Relaxed point defects in Rh3SbGa (P4/nmm)

Each is one defect in a periodic cell, named by the atoms that it adds and removes. Nearby atoms may have rearranged, and its site needn't be the most stable one. Unless it was free, the lattice is the bulk crystal's, which may come from another functional.

One Rh vacancy (Ga10Rh29Sb10), relaxed in r2SCAN:
49
Lattice="8.4831 4.2416 0 4.2416 -8.4831 0 4.2416 0 -9.0347" pbc="T T T"
Rh 13.801 -5.302 -9.032
Rh 5.291 -1.067 -9.032
Rh 11.618 1.042 -9.02
Sb 9.661 -7.423 -7.618
Sb 5.282 -3.192 -7.567
Sb 9.544 -3.181 -7.565
Sb 13.808 -3.174 -7.575
Sb 9.441 1.053 -7.612
Rh 7.469 -7.428 -6.043
Rh 9.564 -5.313 -5.999
Rh 7.421 -3.19 -5.987
Rh 11.667 -3.174 -5.99
Rh 5.318 -1.06 -6
Rh 9.529 -1.053 -5.997
Rh 13.788 -1.062 -5.977
Rh 11.632 1.061 -6.005
Rh 9.537 3.175 -6.004
Rh 7.43 1.056 -5.927
Ga 7.435 -5.315 -4.671
Ga 3.185 -1.061 -4.681
Ga 11.658 -1.045 -4.656
Ga 11.671 -5.286 -4.638
Ga 7.422 -1.089 -4.631
Ga 5.296 -3.184 -4.371
Ga 9.536 -3.192 -4.378
Ga 13.777 -3.181 -4.407
Ga 5.322 1.052 -4.392
Ga 9.555 1.069 -4.369
Rh 7.423 -7.427 -3.114
Rh 11.661 -3.177 -3.052
Rh 9.545 -1.061 -3.058
Rh 5.312 -5.315 -3.036
Rh 9.537 -5.321 -3.042
Rh 7.42 -3.224 -3.03
Rh 3.186 -3.144 -3.03
Rh 5.297 -1.054 -3.038
Rh 7.431 1.055 -3.017
Rh 9.555 3.196 -3.043
Sb 7.429 -1.091 -1.464
Sb 11.664 -1.036 -1.472
Sb 7.425 3.183 -1.467
Sb 7.429 -5.414 -1.426
Sb 3.178 -0.956 -1.427
Rh 5.304 -5.29 -0.005
Rh 7.438 -3.237 -0.011
Rh 11.719 -3.164 0.001
Rh 3.169 -3.133 -0.011
Rh 5.304 -1.076 -0.005
Rh 9.548 -1.061 -0.005
